Relaxed structures from a DFT study of HCl adsorbed on GaAs(100)-(2×2), ending in As dimers with one H each

They can include metastable forms and reference structures, such as a clean host or a free molecule. Learned potentials proposed many of the starting structures, and made any amorphous part.

A slab (As40ClGa32H9), relaxed in r2SCAN+rVV10 with the first 36 atoms held:
82
Lattice="11.2952 0 0 0 11.2952 0 0 0 31" pbc="T T F"
H 3.93 3.989 5
H 10.189 4.482 5
H 9.578 9.637 5
H 4.541 10.13 5
As 6.582 0.918 6.049
As 1.889 1.906 6.049
As 0.935 6.565 6.049
As 7.537 7.554 6.049
As 3.645 3.647 6.444
As 10.473 4.824 6.444
As 9.293 9.295 6.444
As 4.826 10.472 6.444
Ga 2.819 0.202 7.573
Ga 5.653 2.621 7.573
Ga 0.199 2.83 7.589
Ga 2.625 5.642 7.589
Ga 8.466 5.85 7.573
Ga 0.005 8.269 7.573
Ga 5.846 8.477 7.589
Ga 8.273 11.289 7.589
As 9.883 1.412 8.899
As 7.059 4.236 8.864
As 4.236 7.059 8.899
As 1.412 9.883 8.864
As 4.236 1.412 9.125
As 9.883 7.059 9.125
As 1.412 4.236 9.158
As 7.059 9.883 9.158
Ga 0 0 10.434
Ga 5.648 0 10.434
Ga 2.824 2.824 10.434
Ga 8.471 2.824 10.434
Ga 0 5.648 10.434
Ga 5.648 5.648 10.434
Ga 2.824 8.471 10.434
Ga 8.471 8.471 10.434
As 4.289 4.191 11.84
As 9.832 4.278 11.839
As 9.934 9.841 11.841
As 4.184 9.928 11.839
As 1.453 1.362 11.854
As 7.019 1.461 11.852
As 7.101 7.009 11.854
As 1.37 7.11 11.851
Ga 8.496 0.007 13.116
Ga 11.27 2.819 13.117
Ga 2.843 5.648 13.109
Ga 5.625 8.469 13.111
Ga 5.655 2.848 13.402
Ga 8.466 5.618 13.401
Ga 0.004 8.496 13.4
Ga 2.823 11.272 13.402
As 1.413 4.234 14.44
As 7.058 9.886 14.44
As 9.875 1.42 14.487
As 4.229 7.062 14.47
As 4.24 1.412 14.87
As 7.064 4.231 14.909
As 9.889 7.052 14.866
As 1.412 9.884 14.905
Ga 11.269 0.247 16.095
Ga 8.504 2.591 16.128
Ga 2.59 2.86 16.069
Ga 0.24 5.604 16.074
Ga 5.604 5.875 16.079
Ga 2.847 8.225 16.096
Ga 8.259 8.52 16.053
Ga 5.895 11.267 16.075
As 10.492 3.64 17.236
As 3.636 4.831 17.224
As 4.823 9.299 17.22
As 9.294 10.476 17.222
As 7.549 0.905 17.644
As 0.941 1.908 17.626
As 1.893 6.559 17.628
As 6.572 7.573 17.575
H 10.191 3.985 18.674
H 3.961 4.489 18.659
H 4.522 9.628 18.665
H 9.61 10.111 18.654
H 6.865 5.657 18.978
Cl 7.122 4.394 19.204

A slab (As40ClGa32H9), relaxed in r2SCAN+rVV10 with the first 36 atoms held:
82
Lattice="11.2952 0 0 0 11.2952 0 0 0 31" pbc="T T F"
H 3.93 3.989 5
H 10.189 4.482 5
H 9.578 9.637 5
H 4.541 10.13 5
As 6.582 0.918 6.049
As 1.889 1.906 6.049
As 0.935 6.565 6.049
As 7.537 7.554 6.049
As 3.645 3.647 6.444
As 10.473 4.824 6.444
As 9.293 9.295 6.444
As 4.826 10.472 6.444
Ga 2.819 0.202 7.573
Ga 5.653 2.621 7.573
Ga 0.199 2.83 7.589
Ga 2.625 5.642 7.589
Ga 8.466 5.85 7.573
Ga 0.005 8.269 7.573
Ga 5.846 8.477 7.589
Ga 8.273 11.289 7.589
As 9.883 1.412 8.899
As 7.059 4.236 8.864
As 4.236 7.059 8.899
As 1.412 9.883 8.864
As 4.236 1.412 9.125
As 9.883 7.059 9.125
As 1.412 4.236 9.158
As 7.059 9.883 9.158
Ga 0 0 10.434
Ga 5.648 0 10.434
Ga 2.824 2.824 10.434
Ga 8.471 2.824 10.434
Ga 0 5.648 10.434
Ga 5.648 5.648 10.434
Ga 2.824 8.471 10.434
Ga 8.471 8.471 10.434
As 4.288 4.191 11.839
As 9.832 4.278 11.841
As 9.934 9.841 11.839
As 4.183 9.928 11.84
As 1.452 1.363 11.852
As 7.019 1.461 11.855
As 7.102 7.009 11.851
As 1.371 7.11 11.853
Ga 8.497 0.005 13.117
Ga 11.271 2.817 13.116
Ga 2.847 5.65 13.111
Ga 5.629 8.471 13.109
Ga 5.648 2.847 13.403
Ga 8.468 5.623 13.4
Ga 0.006 8.501 13.4
Ga 2.817 11.271 13.401
As 1.414 4.233 14.44
As 7.06 9.885 14.439
As 9.892 1.404 14.487
As 4.243 7.057 14.47
As 4.232 1.411 14.871
As 7.06 4.234 14.906
As 9.879 7.067 14.866
As 1.409 9.888 14.909
Ga 11.263 0.233 16.127
Ga 8.499 2.577 16.096
Ga 2.577 2.852 16.075
Ga 0.214 5.599 16.054
Ga 5.625 5.894 16.096
Ga 2.869 8.245 16.08
Ga 8.232 8.514 16.074
Ga 5.883 11.258 16.069
As 10.473 3.643 17.222
As 3.648 4.82 17.22
As 4.838 9.288 17.225
As 9.276 10.479 17.236
As 7.532 0.915 17.627
As 0.924 1.919 17.643
As 1.901 6.547 17.576
As 6.58 7.559 17.628
H 10.158 4.009 18.654
H 3.95 4.491 18.665
H 4.513 9.631 18.658
H 9.579 10.133 18.673
H 1.619 8.471 18.986
Cl 1.369 9.735 19.216

A slab (As40ClGa32H9), relaxed in r2SCAN+rVV10 with the first 36 atoms held:
82
Lattice="11.2952 0 0 0 11.2952 0 0 0 31" pbc="T T F"
H 3.93 3.989 5
H 10.189 4.482 5
H 9.578 9.637 5
H 4.541 10.13 5
As 6.582 0.918 6.049
As 1.889 1.906 6.049
As 0.935 6.565 6.049
As 7.537 7.554 6.049
As 3.645 3.647 6.444
As 10.473 4.824 6.444
As 9.293 9.295 6.444
As 4.826 10.472 6.444
Ga 2.819 0.202 7.573
Ga 5.653 2.621 7.573
Ga 0.199 2.83 7.589
Ga 2.625 5.642 7.589
Ga 8.466 5.85 7.573
Ga 0.005 8.269 7.573
Ga 5.846 8.477 7.589
Ga 8.273 11.289 7.589
As 9.883 1.412 8.899
As 7.059 4.236 8.864
As 4.236 7.059 8.899
As 1.412 9.883 8.864
As 4.236 1.412 9.125
As 9.883 7.059 9.125
As 1.412 4.236 9.158
As 7.059 9.883 9.158
Ga 0 0 10.434
Ga 5.648 0 10.434
Ga 2.824 2.824 10.434
Ga 8.471 2.824 10.434
Ga 0 5.648 10.434
Ga 5.648 5.648 10.434
Ga 2.824 8.471 10.434
Ga 8.471 8.471 10.434
As 4.287 4.194 11.841
As 9.832 4.278 11.839
As 9.937 9.838 11.839
As 4.182 9.927 11.839
As 1.453 1.363 11.854
As 7.018 1.463 11.851
As 7.101 7.009 11.854
As 1.372 7.109 11.852
Ga 8.496 0.007 13.108
Ga 11.275 2.824 13.117
Ga 2.842 5.648 13.116
Ga 5.624 8.469 13.111
Ga 5.651 2.848 13.4
Ga 8.473 5.625 13.401
Ga 0.003 8.492 13.402
Ga 2.82 11.268 13.402
As 1.404 4.244 14.449
As 7.056 9.89 14.431
As 9.885 1.411 14.477
As 4.233 7.062 14.478
As 4.234 1.413 14.866
As 7.068 4.231 14.904
As 9.888 7.055 14.871
As 1.411 9.879 14.909
Ga 8.246 8.519 16.047
Ga 11.262 0.235 16.099
Ga 8.512 2.582 16.105
Ga 2.579 2.853 16.064
Ga 0.231 5.612 16.097
Ga 5.603 5.862 16.084
Ga 2.849 8.223 16.107
Ga 5.892 11.269 16.064
As 10.487 3.634 17.237
As 3.636 4.817 17.222
As 4.827 9.305 17.22
As 9.28 10.477 17.224
As 7.541 0.914 17.627
As 0.933 1.9 17.626
As 1.901 6.552 17.645
As 6.563 7.566 17.575
H 10.17 3.963 18.674
H 3.972 4.471 18.655
H 4.529 9.636 18.664
H 9.592 10.124 18.658
H 8.477 7.273 18.967
Cl 9.743 7.018 19.183
